Relaxed structures from a DFT study of interstitial Fe at the perfect 60° dislocation in Si (Fd-3m)

They can include metastable forms and reference structures, such as a clean host or a free molecule. Learned potentials proposed many of the starting structures, and made any amorphous part.

The defect in the dipole's cell (FeSi576, net moment 2 μB), relaxed in r2SCAN with forces of up to 0.20 eV/Å left:
577
Lattice="18.2425 -18.9558 -1.0481 21.6862 18.9558 0.6063 0 0 15.3992" pbc="T T T"
Si 23.829 -0.401 -0.186
Si 25.971 0.442 -0.199
Si 17.623 -2.76 -0.062
Si 19.832 -16.195 0.01
Si 22.115 -15.398 0.022
Si 22.256 -5.924 0.048
Si 15.473 -3.595 0.006
Si 22.1 -3.559 -0.035
Si 24.308 -2.74 -0.015
Si 15.5 -15.429 0.067
Si 15.648 -13.077 0.136
Si 22.279 -13.03 0.072
Si 24.551 -12.27 0.112
Si 17.852 -12.244 0.089
Si 17.892 -9.886 0.107
Si 24.593 -9.876 0.108
Si 20.102 -9.082 0.082
Si 13.497 -6.83 0.146
Si 20.045 -6.719 0.05
Si 26.836 -6.654 0.12
Si 15.638 -5.947 0.087
Si 29.087 -3.314 0.137
Si 11.291 -3.179 0.143
Si 13.542 -9.147 0.176
Si 26.848 -9.079 0.166
Si 29.088 -5.767 0.184
Si 11.344 -9.882 0.342
Si 31.526 -2.643 0.347
Si 10.887 -0.931 0.33
Si 9.123 -6.143 0.483
Si 38.792 -0.421 0.51
Si 32.251 -0.342 0.47
Si 34.52 0.397 0.505
Si 6.907 -6.783 0.605
Si 9.136 -3.858 0.588
Si 34.969 2.731 0.728
Si 4.977 -2.745 0.756
Si 30.811 3.842 0.901
Si 33.035 6.768 0.879
Si 5.429 -0.41 0.972
Si 7.705 0.309 1.04
Si 1.142 0.42 0.971
Si 30.82 6.129 1.004
Si 8.402 2.617 1.134
Si 28.596 9.867 1.144
Si 29.057 0.91 1.155
Si 28.654 3.16 1.335
Si 10.843 3.285 1.342
Si 10.842 5.738 1.296
Si 26.442 6.817 1.337
Si 13.083 9.052 1.313
Si 26.396 9.136 1.308
Si 24.292 13.071 1.348
Si 17.678 5.911 1.431
Si 24.299 5.937 1.395
Si 13.094 6.628 1.359
Si 19.888 6.712 1.429
Si 19.831 9.077 1.397
Si 15.337 9.857 1.371
Si 22.043 9.882 1.375
Si 22.084 12.242 1.393
Si 15.379 12.252 1.368
Si 17.65 13.022 1.407
Si 24.441 15.423 1.417
Si 15.624 2.723 1.494
Si 22.315 2.749 1.541
Si 17.833 3.545 1.513
Si 24.466 3.583 1.475
Si 17.812 15.39 1.453
Si 20.098 16.194 1.471
Si 13.974 -0.458 1.673
Si 20.541 -0.412 1.724
Si 16.113 0.387 1.661
Si 22.719 0.407 1.731
Si 27.19 -0.296 1.751
Si 18.769 -15.393 1.947
Si 18.752 -3.566 1.879
Si 25.538 -3.5 1.94
Si 14.371 -2.808 1.925
Si 20.935 -2.759 1.867
Si 16.537 -16.235 1.971
Si 18.938 -13.033 2.003
Si 21.175 -12.233 1.997
Si 21.221 -9.866 2.006
Si 16.797 -9.094 2.037
Si 23.458 -9.079 2.022
Si 16.735 -6.742 2.012
Si 23.416 -6.7 1.984
Si 18.919 -5.926 1.967
Si 25.65 -5.885 2.021
Si 12.358 -3.906 2.047
Si 27.779 -2.612 1.996
Si 14.585 -12.26 2.069
Si 14.614 -9.923 2.096
Si 27.971 -9.927 2.11
Si 30.222 -6.629 2.133
Si 12.431 -6.188 2.123
Si 32.509 -5.888 2.242
Si 10.239 -9.166 2.307
Si 32.63 -3.502 2.279
Si 34.974 -2.762 2.343
Si 31.179 0.709 2.277
Si 10.226 -6.865 2.367
Si 35.513 -0.437 2.428
Si 8.116 -2.952 2.548
Si 37.775 0.385 2.458
Si 5.857 -5.962 2.554
Si 5.927 -3.635 2.65
Si 33.974 3.611 2.671
Si 10.842 -0.898 2.776
Si 31.77 2.933 2.766
Si 34.067 5.942 2.775
Si 2.178 -0.393 2.901
Si 4.469 0.408 2.938
Si 8.564 -0.671 2.959
Si 4.956 2.744 2.995
Si 29.725 6.825 2.981
Si 29.699 9.129 3.039
Si 7.301 3.464 3.06
Si 7.421 5.854 3.093
Si 27.558 6.046 3.243
Si 9.709 6.594 3.197
Si 11.958 9.895 3.219
Si 25.305 9.937 3.227
Si 12.151 2.621 3.321
Si 14.287 5.872 3.304
Si 16.521 6.689 3.343
Si 23.192 6.73 3.318
Si 16.478 9.068 3.306
Si 23.132 9.086 3.294
Si 18.715 9.862 3.323
Si 18.761 12.231 3.332
Si 25.335 12.264 3.259
Si 21.001 13.034 3.33
Si 25.569 2.796 3.417
Si 14.398 3.49 3.383
Si 21.178 3.56 3.446
Si 27.66 3.719 3.369
Si 21.008 5.92 3.361
Si 21.169 15.396 3.389
Si 23.415 16.225 3.372
Si 12.688 0.303 3.501
Si 18.996 2.748 3.46
Si 17.222 -0.423 3.628
Si 19.387 0.402 3.62
Si 23.927 -0.391 3.679
Si 26.096 0.485 3.678
Si 22.103 -3.554 3.812
Si 17.631 -2.765 3.794
Si 24.318 -2.74 3.833
Si 19.831 -16.192 3.862
Si 15.484 -15.428 3.903
Si 22.11 -15.39 3.872
Si 22.277 -13.025 3.92
Si 17.85 -12.246 3.936
Si 20.102 -9.081 3.929
Si 20.047 -6.717 3.895
Si 15.637 -5.955 3.941
Si 22.259 -5.921 3.895
Si 15.484 -3.601 3.85
Si 11.214 -2.999 3.857
Si 15.642 -13.074 3.974
Si 24.549 -12.266 3.958
Si 17.891 -9.886 3.954
Si 24.592 -9.874 3.955
Si 26.847 -9.08 4.014
Si 13.509 -6.871 4.049
Si 26.833 -6.656 3.967
Si 29.082 -5.771 4.027
Si 29.072 -3.321 3.975
Si 13.545 -9.181 4.054
Si 11.341 -9.908 4.199
Si 31.493 -2.647 4.186
Si 32.077 -0.315 4.212
Si 9.132 -6.098 4.319
Si 34.413 0.409 4.314
Si 6.917 -6.757 4.447
Si 9.128 -3.799 4.412
Si 38.797 -0.426 4.376
Si 5.001 -2.746 4.623
Si 34.944 2.731 4.561
Si 33.027 6.738 4.74
Si 1.125 0.427 4.822
Si 30.826 3.777 4.78
Si 5.529 -0.422 4.858
Si 30.813 6.078 4.867
Si 7.875 0.288 4.975
Si 8.434 2.623 4.993
Si 28.6 9.889 4.987
Si 10.848 5.742 5.149
Si 26.43 6.855 5.132
Si 26.393 9.167 5.128
Si 10.858 3.293 5.199
Si 24.3 5.944 5.239
Si 13.097 6.629 5.209
Si 13.085 9.053 5.163
Si 15.339 9.853 5.223
Si 22.043 9.882 5.227
Si 15.383 12.244 5.221
Si 22.085 12.244 5.248
Si 24.297 13.067 5.211
Si 15.614 2.723 5.341
Si 28.737 2.979 5.322
Si 24.455 3.589 5.328
Si 17.674 5.907 5.283
Si 19.886 6.709 5.284
Si 19.831 9.075 5.251
Si 17.652 13.015 5.262
Si 17.817 15.381 5.311
Si 24.456 15.423 5.283
Si 20.097 16.191 5.328
Si 22.307 2.755 5.383
Si 17.829 3.54 5.364
Si 13.843 -0.503 5.496
Si 16.01 0.375 5.496
Si 22.716 0.411 5.547
Si 20.552 -0.412 5.555
Si 18.757 -3.569 5.731
Si 20.939 -2.76 5.716
Si 27.251 -0.329 5.671
Si 16.523 -16.227 5.814
Si 18.763 -15.393 5.796
Si 21.173 -12.235 5.848
Si 23.41 -6.706 5.834
Si 18.927 -5.926 5.817
Si 12.287 -3.738 5.81
Si 25.527 -3.515 5.79
Si 14.374 -2.812 5.763
Si 27.771 -2.652 5.847
Si 18.935 -13.034 5.853
Si 14.606 -12.27 5.924
Si 21.218 -9.868 5.856
Si 16.804 -9.09 5.887
Si 23.455 -9.085 5.872
Si 16.744 -6.737 5.861
Si 12.383 -6.063 5.939
Si 25.643 -5.897 5.871
Si 14.632 -9.945 5.956
Si 27.97 -9.925 5.958
Si 30.216 -6.629 5.979
Si 10.241 -9.147 6.146
Si 32.502 -5.888 6.086
Si 32.616 -3.502 6.116
Si 10.217 -6.843 6.206
Si 34.953 -2.76 6.185
Si 35.446 -0.43 6.245
Si 31.402 0.664 6.228
Si 37.736 0.395 6.297
Si 5.874 -5.957 6.408
Si 8.177 -2.952 6.421
Si 29.108 0.867 6.382
Si 5.971 -3.626 6.513
Si 34.033 3.616 6.542
Si 34.089 5.945 6.634
Si 2.17 -0.39 6.726
Si 4.437 0.421 6.746
Si 31.843 2.941 6.651
Si 4.959 2.751 6.835
Si 29.715 6.843 6.819
Si 8.764 -0.728 6.916
Si 7.303 3.479 6.899
Si 7.421 5.865 6.937
Si 29.702 9.145 6.878
Si 9.709 6.599 7.044
Si 27.586 3.883 7.132
Si 27.51 6.168 7.058
Si 23.139 9.087 7.145
Si 11.957 9.895 7.067
Si 25.324 9.911 7.086
Si 25.354 12.25 7.115
Si 12.152 2.589 7.18
Si 14.394 3.479 7.236
Si 14.282 5.864 7.156
Si 21.016 5.917 7.213
Si 16.515 6.683 7.195
Si 23.201 6.732 7.169
Si 16.474 9.063 7.158
Si 18.71 9.858 7.176
Si 18.756 12.228 7.187
Si 20.994 13.031 7.183
Si 21.16 15.393 7.243
Si 23.4 16.23 7.217
Si 19 2.748 7.31
Si 25.569 2.792 7.253
Si 21.184 3.556 7.299
Si 17.221 -0.418 7.444
Si 12.75 0.276 7.424
Si 23.825 -0.402 7.514
Si 19.398 0.4 7.452
Si 25.966 0.44 7.499
Si 17.624 -2.76 7.637
Si 19.842 -16.19 7.706
Si 22.12 -15.394 7.72
Si 20.047 -6.717 7.748
Si 22.257 -5.923 7.746
Si 15.474 -3.596 7.705
Si 22.099 -3.559 7.662
Si 24.306 -2.741 7.68
Si 15.519 -15.405 7.768
Si 15.657 -13.06 7.837
Si 22.281 -13.028 7.77
Si 24.551 -12.272 7.81
Si 17.86 -12.234 7.789
Si 17.896 -9.878 7.806
Si 24.59 -9.88 7.806
Si 20.106 -9.077 7.78
Si 13.497 -6.83 7.844
Si 26.826 -6.667 7.818
Si 15.638 -5.948 7.785
Si 29.051 -3.346 7.828
Si 11.292 -3.18 7.842
Si 13.541 -9.148 7.874
Si 26.843 -9.088 7.865
Si 29.073 -5.789 7.88
Si 11.343 -9.881 8.042
Si 31.468 -2.686 8.03
Si 10.888 -0.931 8.029
Si 32.194 -0.386 8.149
Si 9.123 -6.143 8.181
Si 38.814 -0.419 8.202
Si 34.565 0.433 8.232
Si 6.907 -6.783 8.303
Si 9.136 -3.857 8.287
Si 34.998 2.754 8.447
Si 4.978 -2.744 8.456
Si 30.811 3.835 8.607
Si 33.034 6.768 8.578
Si 5.429 -0.41 8.668
Si 7.704 0.309 8.737
Si 1.155 0.427 8.67
Si 30.819 6.123 8.705
Si 29.039 0.896 8.808
Si 8.401 2.617 8.832
Si 28.596 9.866 8.84
Si 28.655 3.15 9.036
Si 10.842 3.284 9.04
Si 10.84 5.736 8.994
Si 26.443 6.814 9.035
Si 13.081 9.049 9.011
Si 26.397 9.134 9.007
Si 24.292 13.071 9.049
Si 17.677 5.91 9.131
Si 24.3 5.936 9.094
Si 13.092 6.625 9.057
Si 19.888 6.71 9.13
Si 19.832 9.074 9.099
Si 15.334 9.853 9.073
Si 22.043 9.88 9.075
Si 15.374 12.246 9.07
Si 22.085 12.24 9.095
Si 17.643 13.02 9.113
Si 24.442 15.423 9.119
Si 15.624 2.723 9.194
Si 22.315 2.749 9.24
Si 17.832 3.545 9.213
Si 24.466 3.583 9.173
Si 17.805 15.391 9.151
Si 20.091 16.2 9.181
Si 13.974 -0.459 9.373
Si 20.542 -0.412 9.425
Si 27.185 -0.306 9.449
Si 16.113 0.387 9.361
Si 22.72 0.406 9.432
Si 18.803 -15.366 9.646
Si 18.753 -3.565 9.578
Si 25.525 -3.507 9.638
Si 14.372 -2.808 9.625
Si 20.937 -2.759 9.567
Si 16.576 -16.179 9.673
Si 18.953 -13.013 9.703
Si 21.186 -12.223 9.697
Si 21.225 -9.859 9.705
Si 16.798 -9.092 9.737
Si 23.46 -9.078 9.721
Si 16.736 -6.74 9.711
Si 23.414 -6.7 9.683
Si 18.92 -5.925 9.666
Si 25.645 -5.892 9.72
Si 12.359 -3.906 9.746
Si 27.761 -2.628 9.691
Si 14.585 -12.256 9.769
Si 14.613 -9.919 9.796
Si 27.964 -9.938 9.809
Si 30.2 -6.652 9.831
Si 12.432 -6.189 9.822
Si 32.484 -5.919 9.945
Si 10.237 -9.164 10.005
Si 32.576 -3.53 9.976
Si 34.939 -2.784 10.037
Si 31.118 0.723 10.006
Si 10.226 -6.863 10.066
Si 35.69 -0.432 10.086
Si 8.117 -2.952 10.247
Fe 33.362 -0.734 10.211
Si 37.888 0.446 10.168
Si 5.858 -5.962 10.252
Si 5.928 -3.635 10.348
Si 33.969 3.618 10.374
Si 10.842 -0.899 10.475
Si 31.763 2.934 10.481
Si 34.064 5.948 10.476
Si 2.187 -0.394 10.598
Si 4.473 0.409 10.636
Si 8.563 -0.67 10.658
Si 4.958 2.744 10.694
Si 29.723 6.827 10.678
Si 29.698 9.131 10.737
Si 7.301 3.462 10.759
Si 7.419 5.851 10.792
Si 27.558 6.042 10.94
Si 9.706 6.587 10.896
Si 11.949 9.879 10.918
Si 25.307 9.935 10.925
Si 12.149 2.621 11.021
Si 14.285 5.871 11.004
Si 16.519 6.687 11.043
Si 23.193 6.728 11.017
Si 16.476 9.066 11.007
Si 23.134 9.084 10.993
Si 18.713 9.859 11.023
Si 18.759 12.229 11.031
Si 25.337 12.263 10.958
Si 20.998 13.033 11.029
Si 25.567 2.795 11.116
Si 14.397 3.49 11.083
Si 21.179 3.559 11.145
Si 27.659 3.713 11.069
Si 21.008 5.917 11.061
Si 21.17 15.394 11.088
Si 23.415 16.227 11.071
Si 12.688 0.302 11.201
Si 18.996 2.748 11.16
Si 17.223 -0.423 11.328
Si 19.387 0.401 11.321
Si 23.932 -0.39 11.38
Si 26.103 0.486 11.38
Si 22.104 -3.552 11.513
Si 17.632 -2.765 11.494
Si 24.318 -2.74 11.536
Si 19.842 -16.186 11.563
Si 15.508 -15.399 11.604
Si 22.117 -15.387 11.572
Si 22.279 -13.024 11.621
Si 17.86 -12.233 11.636
Si 20.107 -9.076 11.629
Si 20.049 -6.713 11.596
Si 15.638 -5.954 11.641
Si 22.261 -5.919 11.596
Si 15.485 -3.6 11.551
Si 11.214 -2.999 11.556
Si 15.653 -13.052 11.674
Si 24.548 -12.269 11.659
Si 17.896 -9.877 11.655
Si 24.588 -9.88 11.656
Si 26.839 -9.092 11.715
Si 13.51 -6.869 11.749
Si 26.817 -6.674 11.669
Si 29.06 -5.804 11.729
Si 29.019 -3.371 11.672
Si 13.546 -9.179 11.755
Si 11.34 -9.902 11.898
Si 31.404 -2.701 11.894
Si 31.857 -0.367 11.942
Si 9.132 -6.098 12.019
Si 34.483 0.447 11.987
Si 6.917 -6.756 12.145
Si 9.128 -3.799 12.112
Si 38.834 -0.43 12.088
Si 34.978 2.758 12.249
Si 5.003 -2.746 12.321
Si 33.024 6.745 12.439
Si 1.149 0.432 12.522
Si 30.81 3.793 12.478
Si 5.53 -0.422 12.558
Si 30.808 6.091 12.568
Si 7.874 0.288 12.675
Si 8.434 2.623 12.693
Si 28.599 9.89 12.685
Si 10.846 5.741 12.849
Si 26.43 6.854 12.83
Si 26.394 9.166 12.826
Si 10.857 3.292 12.899
Si 24.3 5.943 12.938
Si 13.096 6.628 12.909
Si 13.082 9.05 12.864
Si 19.832 9.073 12.949
Si 15.336 9.85 12.923
Si 22.044 9.88 12.926
Si 15.378 12.241 12.922
Si 22.087 12.242 12.945
Si 24.298 13.066 12.909
Si 15.614 2.723 13.041
Si 28.729 2.979 13.027
Si 24.455 3.587 13.028
Si 17.674 5.906 12.983
Si 19.887 6.707 12.982
Si 17.645 13.021 12.953
Si 17.811 15.391 13.009
Si 24.458 15.422 12.979
Si 20.095 16.196 13.017
Si 22.307 2.754 13.083
Si 17.829 3.539 13.064
Si 13.842 -0.503 13.196
Si 16.01 0.376 13.196
Si 22.719 0.411 13.247
Si 20.554 -0.412 13.255
Si 18.758 -3.568 13.432
Si 20.94 -2.759 13.417
Si 27.263 -0.323 13.374
Si 16.526 -16.226 13.513
Si 18.766 -15.392 13.495
Si 21.173 -12.235 13.548
Si 23.41 -6.705 13.536
Si 18.928 -5.926 13.518
Si 12.286 -3.737 13.51
Si 25.528 -3.513 13.496
Si 14.374 -2.811 13.463
Si 18.936 -13.033 13.553
Si 14.607 -12.267 13.625
Si 21.218 -9.868 13.557
Si 16.805 -9.089 13.588
Si 23.455 -9.084 13.573
Si 16.745 -6.736 13.562
Si 12.383 -6.062 13.639
Si 25.643 -5.896 13.575
Si 27.773 -2.65 13.559
Si 14.633 -9.942 13.657
Si 27.97 -9.925 13.66
Si 30.215 -6.629 13.682
Si 10.241 -9.145 13.847
Si 32.501 -5.882 13.785
Si 32.614 -3.492 13.814
Si 10.217 -6.842 13.906
Si 34.955 -2.756 13.879
Si 35.465 -0.427 13.924
Si 37.751 0.396 13.984
Si 31.406 0.675 13.971
Si 5.875 -5.958 14.108
Si 8.177 -2.952 14.121
Si 29.112 0.878 14.107
Si 5.971 -3.627 14.213
Si 34.036 3.625 14.229
Si 31.844 2.96 14.335
Si 34.089 5.952 14.329
Si 2.173 -0.39 14.432
Si 4.439 0.421 14.449
Si 4.959 2.75 14.537
Si 29.712 6.851 14.52
Si 8.763 -0.728 14.617
Si 7.303 3.479 14.601
Si 7.421 5.864 14.638
Si 29.701 9.151 14.579
Si 9.709 6.599 14.746
Si 27.581 3.889 14.834
Si 27.508 6.172 14.758
Si 23.139 9.086 14.844
Si 11.957 9.895 14.769
Si 25.324 9.911 14.785
Si 25.354 12.249 14.814
Si 12.152 2.59 14.88
Si 14.394 3.48 14.936
Si 14.282 5.864 14.857
Si 21.017 5.917 14.912
Si 16.516 6.683 14.894
Si 23.201 6.732 14.868
Si 16.475 9.063 14.856
Si 18.71 9.861 14.87
Si 18.756 12.231 14.878
Si 20.995 13.031 14.877
Si 21.162 15.392 14.933
Si 23.402 16.23 14.911
Si 19 2.748 15.01
Si 25.567 2.793 14.954
Si 21.185 3.556 14.999
Si 17.221 -0.418 15.144
Si 12.75 0.276 15.124
Si 19.398 0.401 15.151
